Relaxed structures: Pnma YAlO3(100) on Ia-3 Ho2O3(110)

2 cells of YAlO3(100) on 1 of Ho2O3(110), with [01-1] along [1-1-1]; the film is strained by +1.6% and +0.9% in the plane and −0.8% along its normal. The learned potential PET-MAD placed the film on the substrate, for up to three pairs of terminations. DFT then relaxed up to 6 Å on each side of the interface, with the rest of the substrate held and the rest of the film rigid, and the same atoms of each slab alone.

The interface (28 Al, 40 Ho, 144 O and 28 Y atoms), relaxed in r2SCAN+rVV10:
240
Lattice="9.0931 0 0 -3.031 8.573 0 0 0 50.4" pbc="T T F"
O 5.105 0.793 6.829
O 5.371 7.931 6.827
Ho 1.711 5.082 6.859
O 3.893 5.097 6.895
O -0.445 5.47 7.028
Ho 4.335 2.896 7.063
Ho -1.734 7.216 7.088
O 2.014 3.032 7.155
O 6.44 3.249 7.222
Ho 7.255 1.172 7.252
Ho 4.357 6.539 8.458
O -0.756 8.485 8.476
O 2.009 6.332 8.593
Ho -1.49 4.251 8.722
O -0.491 2.248 8.755
Ho 1.489 8.553 8.789
O 6.551 6.285 8.868
O 6.746 0.083 9.119
Ho 1.673 2.008 9.079
O 3.996 2.173 9.103
O 6.543 3.222 10.542
O 4.045 5.572 10.519
Ho -1.327 7.343 10.491
O -0.474 5.216 10.623
Ho 7.751 1.348 10.704
Ho 1.716 5.638 10.722
O 2.035 3.442 10.796
O 0.839 0.787 10.882
Ho 4.363 3.365 10.945
O 0.832 7.784 10.863
Ho 7.381 4.426 12.348
O 3.879 8.567 12.268
O -2.309 6.666 12.357
O 3.753 1.824 12.501
Ho 1.515 2.143 12.589
Ho 4.546 6.43 12.589
O -0.722 2.463 12.677
O 2.309 6.194 12.821
Ho 1.712 8.434 12.83
O 5.214 4.292 12.91
Ho 7.774 0.933 14.204
O 2.183 3.49 14.28
O -0.848 5.078 14.29
O 0.992 0.848 14.368
Ho 4.35 2.937 14.445
Ho -1.712 7.223 14.445
O 0.468 7.648 14.522
O 5.593 1.078 14.61
O 5.07 7.323 14.601
Ho 1.319 5.497 14.686
O 5.34 4.203 15.981
O 8.101 2.098 16.069
Ho 1.319 2.282 16.061
O 2.563 6.57 16.213
Ho 4.546 0 16.301
Ho -1.516 4.287 16.301
O 3.5 2.003 16.389
Ho 4.743 6.291 16.542
O -2.039 6.475 16.534
O 0.722 4.37 16.622
Ho 4.743 3.076 17.917
O 0.992 1.25 18.002
O 0.468 7.495 17.992
O 5.593 0.925 18.08
Ho 7.774 1.349 18.157
Ho 1.712 5.636 18.157
O 5.07 7.725 18.235
O 6.91 3.495 18.313
O 3.879 5.083 18.323
Ho -1.712 7.64 18.398
O 0.832 4.278 19.673
Ho 4.342 0.15 19.779
O 3.766 2.381 19.796
O 6.792 6.111 19.938
Ho 1.514 2.143 19.988
Ho 4.564 6.422 20.017
O 2.33 6.769 20.075
O 8.358 1.891 20.241
Ho -1.315 4.132 20.228
O -0.868 8.57 20.348
Ho 1.757 5.248 21.603
O 5.189 0.833 21.741
O 4.05 5.125 21.772
O 5.215 7.746 21.781
Ho 4.341 2.943 21.924
Ho -1.715 7.21 21.938
O 2.099 3.068 21.96
O 6.512 3.366 21.952
O -0.455 5.367 22.021
Ho 7.377 1.182 22.159
O 2.092 6.462 23.335
O -0.714 8.516 23.33
O -0.399 2.354 23.366
Ho 4.297 6.607 23.504
Ho -1.433 4.238 23.556
Ho 1.492 8.489 23.65
Ho 1.653 1.914 23.709
O 6.511 6.147 23.974
O 6.787 0.115 24.141
O 3.909 2.249 24.159
O 4.329 6.454 25.738
O 1.425 2.368 25.827
O -1.334 4.259 25.772
O 1.564 8.492 25.838
Y 6.56 6.175 26.218
Y 3.655 1.96 26.37
Y 3.715 8.51 26.441
O 8.009 1.732 26.624
O 1.824 5.894 26.676
O 2.278 0.148 26.845
O 5.354 4.341 26.801
Al 0.628 1.076 26.893
Al 6.823 3.119 26.882
Al 3.569 5.329 26.902
Al 0.706 7.361 26.928
Y 0.578 4.112 27.027
O 5.964 8.048 27.586
O 5.574 1.941 27.662
O 2.99 3.763 27.731
O -0.585 6.253 27.691
O 0.959 1.998 28.399
O 7.562 3.77 28.381
O 4.022 6.185 28.392
O 1.379 8.032 28.433
Y 5.127 4.113 29.117
Y -0.925 8.398 29.125
O 6.912 0.189 29.221
Al 5.188 0.903 29.313
O 0.876 4.532 29.274
Al 5.13 7.375 29.29
Al 2.129 3.084 29.387
Al -0.91 5.235 29.372
O 3.416 1.677 29.453
O 6.427 5.961 29.464
Y 8.174 1.996 29.671
Y 2.18 6.358 29.682
O 5.8 2.366 30.422
O -2.801 8.447 30.412
O 3.285 4.136 30.457
O -0.297 6.665 30.454
O 1.252 2.379 30.942
O -1.271 4.157 30.935
O 4.266 6.667 30.931
O 1.768 8.443 30.941
Y 3.672 2.052 31.751
Y 6.703 6.338 31.751
O 7.93 1.641 31.897
O 1.868 5.928 31.897
Al 0.609 0.932 32.007
Al 6.671 3.076 32.006
Al 3.64 5.219 32.007
Al 0.609 7.362 32.006
O 2.382 0.223 32.114
O 5.413 4.509 32.114
Y 0.575 4.098 32.258
Y 3.607 8.385 32.258
O 5.513 2.015 33.101
O 3.029 3.775 33.104
O -0.549 6.301 33.101
O 6.061 8.061 33.104
O 0.968 2.017 33.542
O 7.574 3.774 33.543
O 3.999 6.303 33.542
O 1.511 8.061 33.543
Y 5.122 4.099 34.387
Y -0.94 8.385 34.387
O 6.929 0.223 34.528
O 0.867 4.509 34.528
Al 5.156 0.932 34.639
Al 2.125 3.075 34.639
Al -0.906 5.218 34.639
Al 5.156 7.362 34.639
O 3.383 1.64 34.749
O 6.414 5.926 34.749
Y 8.218 2.051 34.893
Y 2.156 6.337 34.893
O 5.769 2.375 35.735
O 3.281 4.134 35.738
O -0.293 6.661 35.735
O -2.781 8.42 35.738
O 1.22 2.374 36.176
O -1.266 4.135 36.177
O 4.251 6.66 36.176
O 1.765 8.421 36.177
Y 3.672 2.052 37.019
Y 6.703 6.338 37.019
O 7.93 1.641 37.165
O 1.868 5.928 37.165
Al 0.609 0.932 37.275
Al 6.671 3.076 37.274
Al 3.64 5.219 37.275
Al 0.609 7.362 37.274
O 2.382 0.223 37.382
O 5.413 4.509 37.382
Y 0.575 4.098 37.526
Y 3.607 8.385 37.526
O 5.513 2.015 38.369
O 3.029 3.775 38.372
O -0.549 6.301 38.369
O 6.061 8.061 38.372
O 0.976 2.028 38.812
O 7.581 3.786 38.812
O 4.007 6.315 38.812
O 1.519 8.072 38.812
Y 5.13 4.111 39.629
Y -0.932 8.397 39.629
O 6.918 0.21 39.861
Al 5.135 0.941 39.932
Al 2.141 3.059 39.932
O 0.857 4.497 39.861
Al -0.927 5.227 39.932
Al 5.172 7.346 39.932
O 3.381 1.638 40.04
O 6.412 5.924 40.04
Y 8.252 2.097 40.197
Y 2.189 6.383 40.197
O 5.798 2.388 40.921
O 3.284 4.165 40.923
O -0.264 6.675 40.921
O -2.778 8.451 40.923
O 1.242 2.338 41.527
O -1.307 4.139 41.525
O 4.273 6.624 41.527
O 1.724 8.426 41.525
Y 3.654 2.025 42.412
Y 6.685 6.312 42.412
Al 0.612 0.766 42.465
O 8.045 1.805 42.501
Al 6.514 3.023 42.464
Al 3.643 5.052 42.465
O 1.983 6.091 42.501
Al 0.452 7.309 42.464
O 2.377 0.216 42.729
O 5.408 4.502 42.729
Y 6.771 0.002 42.763
Y 0.709 4.288 42.763
O 5.61 1.782 43.458
O 2.773 3.789 43.46
O -0.452 6.068 43.458
O 5.804 8.076 43.46

The strained slab of Pnma YAlO3(100) alone (28 Al, 84 O and 28 Y atoms), relaxed in r2SCAN+rVV10:
140
Lattice="9.0931 0 0 -3.031 8.573 0 0 0 30.72" pbc="T T F"
O 4.698 0.078 6.557
O 1.475 2.358 6.558
O -1.364 4.365 6.557
O 4.506 6.644 6.558
Y 3.542 1.862 7.248
Y 6.573 6.148 7.249
O 7.94 1.652 7.273
O 1.877 5.938 7.273
O 2.265 0.057 7.503
Al 0.607 1.103 7.544
Al 6.835 3.128 7.544
O 5.296 4.343 7.503
Al 3.637 5.389 7.544
Al 0.773 7.414 7.544
Y 0.599 4.13 7.58
Y 3.63 8.417 7.58
O 5.563 2.009 8.468
O 3.007 3.817 8.469
O -0.499 6.295 8.469
O 6.038 8.103 8.469
O 0.967 1.981 9.088
O 7.544 3.761 9.088
O 3.998 6.268 9.088
O 1.482 8.047 9.088
Y 5.094 4.058 9.802
Y -0.968 8.345 9.802
O 6.928 0.221 9.962
O 0.866 4.507 9.962
Al 5.179 0.921 10.071
O 3.397 1.657 10.112
Al 2.109 3.092 10.071
Al -0.883 5.208 10.071
O 6.428 5.944 10.112
Al 5.14 7.378 10.071
Y 8.209 2.033 10.378
Y 2.146 6.319 10.378
O 5.768 2.364 11.172
O 3.273 4.127 11.173
O -0.295 6.651 11.172
O -2.789 8.414 11.173
O 1.241 2.373 11.646
O -1.27 4.149 11.645
O 4.272 6.66 11.646
O 1.761 8.435 11.645
Y 3.671 2.047 12.466
Y 6.702 6.333 12.466
O 7.929 1.636 12.612
O 1.867 5.923 12.612
Al 0.608 0.927 12.722
Al 6.67 3.071 12.721
Al 3.639 5.214 12.722
Al 0.608 7.357 12.721
O 2.381 0.218 12.828
O 5.412 4.504 12.828
Y 0.574 4.093 12.973
Y 3.605 8.38 12.973
O 5.512 2.01 13.816
O 3.028 3.77 13.819
O -0.55 6.296 13.816
O 6.059 8.056 13.819
O 0.967 2.011 14.257
O 7.572 3.769 14.258
O 3.998 6.298 14.257
O 1.51 8.056 14.258
Y 5.121 4.094 15.102
Y -0.941 8.38 15.102
O 6.927 0.218 15.243
O 0.865 4.504 15.243
Al 5.154 0.927 15.354
Al 2.124 3.07 15.353
Al -0.907 5.213 15.354
Al 5.155 7.357 15.353
O 3.382 1.635 15.464
O 6.413 5.921 15.464
Y 8.217 2.046 15.608
Y 2.155 6.332 15.608
O 5.768 2.37 16.45
O -0.294 6.656 16.45
O 3.279 4.129 16.453
O -2.783 8.415 16.453
O 1.219 2.369 16.89
O -1.267 4.13 16.892
O 4.25 6.655 16.89
O 1.764 8.416 16.892
Y 3.671 2.047 17.734
Y 6.702 6.333 17.734
O 7.929 1.636 17.88
O 1.867 5.923 17.88
Al 0.608 0.927 17.99
Al 6.67 3.071 17.989
Al 3.639 5.214 17.99
Al 0.608 7.357 17.989
O 2.381 0.218 18.096
O 5.412 4.504 18.096
Y 0.574 4.093 18.241
Y 3.605 8.38 18.241
O 5.512 2.01 19.084
O 3.028 3.77 19.087
O -0.55 6.296 19.084
O 6.059 8.056 19.087
O 0.975 2.023 19.527
O 7.58 3.781 19.527
O 4.006 6.31 19.527
O 1.518 8.067 19.527
Y 5.128 4.106 20.344
Y -0.934 8.392 20.344
O 6.917 0.205 20.576
Al 5.134 0.935 20.647
Al 2.14 3.054 20.647
O 0.855 4.492 20.576
Al -0.928 5.222 20.647
Al 5.171 7.341 20.647
O 3.38 1.633 20.755
O 6.411 5.919 20.755
Y 8.25 2.092 20.912
Y 2.188 6.378 20.912
O 5.797 2.383 21.636
O 3.283 4.16 21.638
O -0.266 6.67 21.636
O -2.779 8.447 21.638
O 1.24 2.333 22.241
O -1.308 4.134 22.239
O 4.271 6.619 22.241
O 1.722 8.421 22.239
Y 3.652 2.02 23.127
Y 6.684 6.307 23.127
Al 0.611 0.761 23.18
O 8.044 1.8 23.216
Al 6.513 3.018 23.178
Al 3.642 5.047 23.18
O 1.982 6.086 23.216
Al 0.451 7.304 23.178
O 2.376 0.211 23.444
O 5.407 4.497 23.444
Y 0.708 4.283 23.477
Y 3.739 8.57 23.477
O 5.609 1.777 24.173
O 2.772 3.784 24.174
O -0.453 6.063 24.173
O 5.803 8.071 24.174

The interface (28 Al, 40 Ho, 144 O and 28 Y atoms), relaxed in r2SCAN+rVV10:
240
Lattice="9.0931 0 0 -3.031 8.573 0 0 0 50.4" pbc="T T F"
O 3.809 2.333 6.831
O 0.842 4.227 6.773
Ho 4.295 0.214 6.951
O 6.609 5.887 6.985
O 2.426 6.913 7.019
Ho 1.524 2.198 7.134
Ho 4.576 6.478 7.172
O -0.674 1.921 7.341
Ho -1.246 4.128 7.322
O 2.256 0.013 7.386
Ho 1.705 5.299 8.493
O 5.21 7.761 8.743
O 5.203 0.79 8.795
O 4.006 5.184 8.771
Ho -1.695 7.21 8.817
Ho 4.366 2.966 8.886
O 6.547 3.356 9.039
O -0.467 5.348 9.033
Ho 7.418 1.241 9.147
O 2.053 3.067 9.064
O 2.029 6.371 10.53
O -0.733 8.477 10.457
Ho 4.343 6.563 10.573
O -0.46 2.288 10.724
Ho -1.501 4.295 10.796
Ho 1.511 8.571 10.808
O 6.536 6.288 10.862
Ho 1.721 2.015 11.024
O 4.027 2.207 11.02
O 6.798 0.069 11.121
Ho -1.319 7.362 12.434
O 6.531 3.208 12.51
O 4.023 5.537 12.52
O -0.469 5.212 12.598
Ho 7.774 1.349 12.675
Ho 1.712 5.636 12.675
O 0.848 0.797 12.84
O 2.039 3.439 12.752
O 0.848 7.782 12.83
Ho 4.35 3.354 12.916
O 3.879 8.567 14.21
Ho 7.381 4.426 14.29
O -2.309 6.666 14.299
O 3.753 1.824 14.443
Ho 1.515 2.143 14.531
Ho 4.546 6.43 14.531
O -0.722 2.463 14.619
O 2.309 6.194 14.764
Ho 1.712 8.434 14.772
O 5.214 4.292 14.852
Ho 7.774 0.933 16.147
O 2.183 3.49 16.222
O -0.848 5.078 16.232
O 0.992 0.848 16.31
Ho 4.35 2.937 16.387
Ho -1.712 7.223 16.387
O 5.07 7.323 16.543
O 0.468 7.648 16.464
O 5.593 1.078 16.552
Ho 1.319 5.497 16.628
O 5.34 4.203 17.923
O 8.101 2.098 18.011
Ho 1.319 2.282 18.003
Ho 4.546 0 18.243
Ho -1.516 4.287 18.243
O 2.563 6.57 18.155
O 3.5 2.003 18.331
Ho 4.743 6.291 18.484
O -2.039 6.475 18.476
O 0.722 4.37 18.564
Ho 4.747 3.075 19.861
O 0.448 7.471 19.922
O 5.593 0.929 20.023
O 1.009 1.261 19.961
Ho 7.779 1.349 20.07
Ho 1.714 5.626 20.11
O 6.928 3.5 20.246
O 5.064 7.728 20.181
O 3.887 5.101 20.278
Ho -1.744 7.65 20.31
O 3.677 2.341 21.648
Ho 4.316 0.131 21.695
O 0.89 4.256 21.715
O 6.737 6.127 21.866
Ho 1.507 2.13 22.018
Ho 4.483 6.37 22.022
O 2.28 6.761 22.038
O 8.411 1.827 22.142
Ho -1.332 4.146 22.225
O -0.866 8.568 22.292
O 3.873 5.004 23.506
O 5.117 0.737 23.627
O 6.498 3.177 23.575
Ho 1.685 5.202 23.586
Ho 4.393 2.93 23.698
Ho -1.681 7.185 23.676
Ho 7.17 1.121 23.784
O -0.561 5.393 24.032
O 5.285 7.678 24.114
O 2.039 2.97 24.227
O 1.467 5.433 25.811
O 7.343 1.137 25.921
O 4.586 2.975 25.914
O -1.445 7.411 25.856
Y 2.394 3.396 26.394
Y 5.423 7.74 26.382
Y -0.632 5.46 26.621
O 7.146 3.708 26.682
O 1.076 7.977 26.729
O 0.646 0.986 26.901
Al 5.391 4.279 26.937
O 3.736 5.227 26.92
Al 2.369 0.023 26.976
Al 8.282 2.27 26.977
Al 2.271 6.542 26.964
Y 5.358 1.202 27.056
O 0.463 3.418 27.725
O 6.06 5.88 27.729
O 3.006 1.579 27.795
O 3.511 7.687 27.755
O 7.546 1.606 28.473
O 5.046 3.356 28.457
O 1.545 5.877 28.451
O -1.059 7.722 28.472
Y 0.87 1.237 29.2
Y 3.913 5.527 29.183
O 5.119 0.824 29.33
O -0.91 5.155 29.271
Al 6.897 0.138 29.448
Al 3.873 2.273 29.448
Al 0.822 4.44 29.387
Al -2.172 6.543 29.369
O 2.593 3.684 29.53
O 5.618 7.969 29.529
Y 6.904 3.36 29.741
Y 0.791 7.566 29.743
O 2.717 1.217 30.525
O 0.207 2.988 30.498
O 5.767 5.483 30.496
O 3.254 7.262 30.514
O 7.265 1.195 31.012
O 4.755 2.973 31.007
O 1.2 5.489 31
O -1.304 7.258 31.003
Y 2.324 3.304 31.821
Y 5.355 7.591 31.821
O 7.161 3.713 31.967
O 1.099 8 31.967
Al 2.358 0.135 32.076
Al -0.673 2.279 32.077
Al 5.389 4.422 32.076
Al 2.358 6.565 32.077
O 0.586 0.844 32.184
O 3.618 5.131 32.184
Y 5.424 1.255 32.328
Y -0.638 5.542 32.328
O 2.972 1.581 33.171
O 0.485 3.336 33.174
O 6.003 5.868 33.171
O 3.516 7.622 33.174
O 7.517 1.579 33.612
O 5.031 3.338 33.613
O 1.455 5.866 33.612
O -1.031 7.625 33.613
Y 0.877 1.255 34.457
Y 3.908 5.541 34.457
O 5.133 0.844 34.598
O -0.929 5.13 34.598
Al 6.905 0.136 34.709
Al 3.874 2.279 34.709
Al 0.843 4.422 34.709
Al -2.188 6.565 34.709
O 2.615 3.714 34.819
O 5.646 8.001 34.819
Y 6.871 3.305 34.963
Y 0.809 7.592 34.963
O 2.718 1.22 35.805
O 0.23 2.98 35.808
O 5.749 5.506 35.805
O 3.261 7.266 35.808
O 7.264 1.222 36.246
O 4.776 2.979 36.247
O 1.202 5.508 36.246
O -1.286 7.266 36.247
Y 2.324 3.304 37.089
Y 5.355 7.591 37.089
O 7.161 3.713 37.235
O 1.099 8 37.235
Al 2.358 0.135 37.344
Al -0.673 2.279 37.345
Al 5.389 4.422 37.344
Al 2.358 6.565 37.345
O 0.586 0.844 37.452
O 3.618 5.131 37.452
Y 5.424 1.255 37.596
Y -0.638 5.542 37.596
O 2.972 1.581 38.439
O 0.485 3.336 38.442
O 6.003 5.868 38.439
O 3.516 7.622 38.442
O 7.509 1.567 38.882
O 5.023 3.327 38.882
O 1.447 5.854 38.882
O -1.04 7.614 38.882
Y 0.868 1.244 39.699
Y 3.899 5.53 39.699
O 5.142 0.858 39.931
O -0.92 5.144 39.931
Al 6.925 0.126 40.002
Al 3.859 2.296 40.002
Al 0.863 4.412 40.002
Al -2.203 6.582 40.002
O 2.617 3.716 40.11
O 5.648 8.003 40.11
Y 6.838 3.258 40.267
Y 0.776 7.545 40.267
O 2.715 1.188 40.991
O 0.202 2.966 40.993
O 5.746 5.475 40.991
O 3.233 7.252 40.993
O 7.306 1.214 41.597
O 4.758 3.017 41.595
O 1.244 5.5 41.597
O -1.305 7.303 41.595
Al 2.355 0.301 42.534
Al -0.515 2.331 42.535
Y 2.342 3.33 42.482
Al 5.386 4.588 42.534
Al 2.516 6.618 42.535
Y 5.373 7.617 42.482
O 7.045 3.55 42.571
O 0.983 7.837 42.571
O 0.592 0.851 42.799
Y 5.289 1.066 42.833
O 3.623 5.137 42.799
Y -0.773 5.353 42.833
O 3.224 1.567 43.528
O 0.386 3.573 43.53
O 6.255 5.854 43.528
O 3.417 7.859 43.53
